Relaxed surfaces of Nb2AlLi7O10 (P1)

Miller indices refer to the conventional cell with roughly a = 5.1 Å, b = 5.0 Å, c = 7.8 Å, alpha = 109.0°, beta = 102.5°, gamma = 99.5°. A slab's termination, or an adsorbate's site, needn't be the most stable one. Unless it was free, the lattice is the bulk crystal's, which may come from another functional.

A (1-13) slab (5 Al, 35 Li, 10 Nb and 50 O atoms), relaxed in r2SCAN with the first 20 atoms held:
100
Lattice="6.4991 0 0 -0.1586 13.231 0 0 0 23.4537" pbc="T T F"
O 1.274 2.522 11.627
O 2.592 5.364 11.57
Li 1.78 7.249 11.63
O 0.106 0.02 11.735
O 3.8 1.28 11.722
Li 5.727 1.829 11.704
Nb 4.466 5.982 11.717
O 6.292 6.73 11.679
Al 5.762 8.573 11.74
Li 3.119 9.911 11.683
O 5.137 10.418 11.66
Li 0.496 11.278 11.697
Nb 1.985 0.564 11.787
Li 3.246 3.231 11.784
O 5.154 4.065 11.83
Li 0.682 4.661 11.795
O 3.983 7.877 11.777
O 1.083 9.142 11.827
Li 4.514 12.636 11.819
O 2.452 11.954 11.884
O 6.17 0.308 7.25
O 0.112 6.568 7.349
O 3.693 7.858 7.348
Li 5.65 8.226 7.324
O 2.553 12.052 7.336
Li 0.492 4.619 7.45
Li 1.7 0.616 7.472
Li 3.305 3.398 7.54
O 5.201 3.751 7.454
Li 4.585 5.658 7.466
Li 3.13 9.816 7.547
O 1.24 9.08 7.566
Li 0.703 10.996 7.591
O 3.928 1.33 7.666
Al 5.71 2.083 7.692
O 1.1 2.515 7.697
Nb 1.88 7.287 7.676
O 5.075 10.806 7.661
Nb 4.264 12.701 7.721
O 2.559 5.337 7.753
Li 5.089 3.957 9.532
O 5.855 2.034 9.569
Nb 1.252 2.691 9.609
O 3.088 3.41 9.639
Al 2.57 5.249 9.607
Li 6.383 6.488 9.574
O 1.932 7.131 9.58
Li 3.837 7.914 9.588
O 3.263 9.956 9.626
Nb 5.151 10.425 9.63
O 0.437 11.204 9.629
O 4.405 12.51 9.591
O 0.766 4.579 9.701
Li 1.34 9.295 9.715
Li 2.327 11.743 9.694
O 1.92 0.729 9.755
Li 3.928 1.489 9.768
O 4.396 5.857 9.752
O 5.735 8.618 9.787
Li -0.128 13.185 9.778
Li 4.931 10.527 13.56
Li 3.88 1.412 13.684
O 5.784 8.675 13.659
Li -0.141 13.223 13.728
O 2.058 0.482 13.752
O 3.308 3.319 13.846
O 0.496 4.614 13.846
Li 2.426 5.078 13.819
O 4.505 5.863 13.756
Li -0.052 6.526 13.753
O 3.003 10.031 13.784
O 0.678 11.219 13.843
Al 2.476 11.891 13.829
O 5.78 2.01 13.914
Li 1.381 2.702 13.939
Li 3.905 7.99 13.852
Nb 1.126 9.355 13.86
O 4.339 12.417 13.896
Nb 5.172 3.904 13.954
O 1.843 7.333 13.974
O 2.556 11.992 15.733
O 6.46 0.01 15.753
Li 1.847 0.67 15.777
Al 5.987 1.875 15.775
O 1.161 9.228 15.771
Nb 4.471 12.509 15.811
O 5.251 3.721 15.857
Nb 1.905 7.066 15.881
Li 0.602 11.375 15.941
O 1.154 2.443 15.978
Li 3.065 3.115 15.961
Li 0.716 4.318 15.97
O 2.503 5.336 15.99
Li 3.161 9.877 16.012
Li 4.671 6.124 16.134
O 3.589 7.931 16.229
O 4.31 1.174 16.266
O 0.084 6.817 16.324
Li 5.68 8.665 16.262
O 5.064 10.836 16.363

A (1-10) slab (3 Al, 21 Li, 6 Nb and 30 O atoms), relaxed in r2SCAN with the first 23 atoms held:
60
Lattice="6.4991 0 0 3.1995 7.0925 0 0 0 26.7223" pbc="T T F"
O 5.81 0.809 11.289
Li 3.232 3.308 11.329
O 7.255 5.788 11.535
Li 1.373 1.185 11.862
O 5.14 3.657 12.087
Al 9.034 6.147 12.132
O 3.305 1.548 12.366
Li 7.167 3.966 12.599
O 4.355 6.335 12.676
Nb 5.184 1.755 12.871
O 2.578 4.494 13.115
Li 6.391 6.822 13.288
O 6.999 2.148 13.474
Nb 4.453 4.653 13.73
O 8.409 7.079 13.726
Li 2.427 2.42 13.951
O 6.278 5.036 14.373
Li 0.568 0.356 14.503
O 4.474 2.813 14.528
Li 8.265 5.321 14.809
O 2.525 0.507 15.188
Li 6.446 3.005 15.228
O 3.97 5.485 15.433
O 2.61 0.886 7.431
Li 4.751 1.414 8.102
O 2.061 4.02 8.226
O 6.572 1.832 8.497
Al 6.032 6.67 8.58
Nb 1.896 2.147 8.705
O 7.768 6.724 8.883
Li 3.979 4.241 8.963
O 5.831 4.987 9.087
O 3.783 2.437 9.506
Li 6.445 0.167 9.598
Nb 7.776 4.937 9.815
O 1.954 0.396 9.895
Li 5.726 2.657 10.082
O 7.71 3.146 10.548
O 3.088 5.335 10.47
Li 3.814 0.787 10.652
Li 5.107 5.689 10.982
Li 4.543 0.824 15.786
O 1.885 3.249 15.905
Al 5.768 5.832 16.039
O 6.469 1.211 16.282
Li 3.797 3.707 16.49
O 7.586 6.04 16.615
Nb 1.836 1.522 16.752
O 5.794 4.159 16.971
Li 3.158 6.38 16.974
O 5.064 6.758 17.538
O 3.698 1.778 17.573
Li 5.637 2.305 17.61
Nb 7.629 4.475 17.905
O 3.013 4.639 18.22
Li 6.798 7.064 18.272
O 7.633 2.565 18.421
Li 4.899 5.19 18.535
Li 2.994 2.852 18.918
O 6.84 5.368 19.257

A (-111) slab (4 Al, 28 Li, 8 Nb and 40 O atoms), relaxed in r2SCAN with the first 28 atoms held:
80
Lattice="6.4991 0 0 -0.0138 8.36 0 0 0 27.8822" pbc="T T F"
Li 3.232 2.032 11.971
Li 3.177 6.313 12.035
O 3.291 8.351 12.068
O 3.065 4.227 12.162
O 5.195 6.336 12.542
Nb 5.171 8.299 12.611
Li 5.052 4.276 12.681
O 5.14 1.987 12.805
O 0.5 0.006 13.328
O 0.756 4.13 13.31
Li 0.668 2.022 13.401
Li 0.554 6.301 13.402
Li 2.427 0.024 13.877
Al 2.535 4.169 14.005
O 2.578 2.248 14.104
O 2.511 6.114 14.078
O 4.474 0.102 14.57
O 4.355 4.081 14.574
Nb 4.453 2.102 14.722
Li 4.572 6.18 14.76
Li 6.391 4.227 15.343
Li 6.432 8.306 15.279
O 0.006 6.265 15.376
O 6.278 2.141 15.47
O 1.91 4.25 15.85
Nb 1.885 6.213 15.919
Li 1.766 2.19 15.989
O 1.841 8.261 16.112
O 2.713 1.692 7.366
O 2.775 6.618 7.424
Al 2.97 8.344 7.721
O 4.766 4.337 7.78
Li 4.76 2.318 7.99
O 4.694 8.164 7.961
Nb 4.486 6.084 8.208
Li 0.011 4.215 8.648
O 0.124 2.165 8.72
Li 6.384 0.041 8.832
O 6.336 6.274 8.904
Nb 1.988 2.167 9.078
Li 1.735 6.329 9.243
O 2.026 0.108 9.268
O 1.917 4.118 9.472
O 3.782 2.159 9.951
O 4.007 6.116 10.035
Li 3.859 0.158 10.172
Li 3.925 4.079 10.275
Li 5.721 2.159 10.503
Al 5.851 6.245 10.715
O 5.852 4.314 10.829
O 5.774 8.201 10.772
O 1.275 2.207 11.194
O 1.141 6.154 11.268
Li 1.391 8.321 11.332
Nb 1.229 4.149 11.404
Li 3.893 4.256 16.475
O 3.946 2.103 16.605
O 3.719 6.214 16.614
Li 3.847 8.294 16.632
Li 5.627 6.424 17.179
O 5.835 0.142 17.307
Al 5.758 2.003 17.311
O 5.734 4.013 17.413
Li 1.321 4.027 17.842
O 1.098 2.017 17.959
O 1.247 6.327 17.967
Nb 1.262 0.017 18.16
Li 3.232 2.049 18.478
Li 3.258 6.387 18.503
O 3.075 0.047 18.623
O 5.073 2.124 19.046
Li 4.973 0.05 19.098
Nb 5.071 4.181 19.195
O 5.004 6.07 19.199
O 3.145 4.026 19.253
Li 0.201 6.423 19.798
O 0.418 8.312 19.844
Li 0.157 1.912 19.942
O 0.073 4.037 20.359
Li 1.856 4.094 20.481
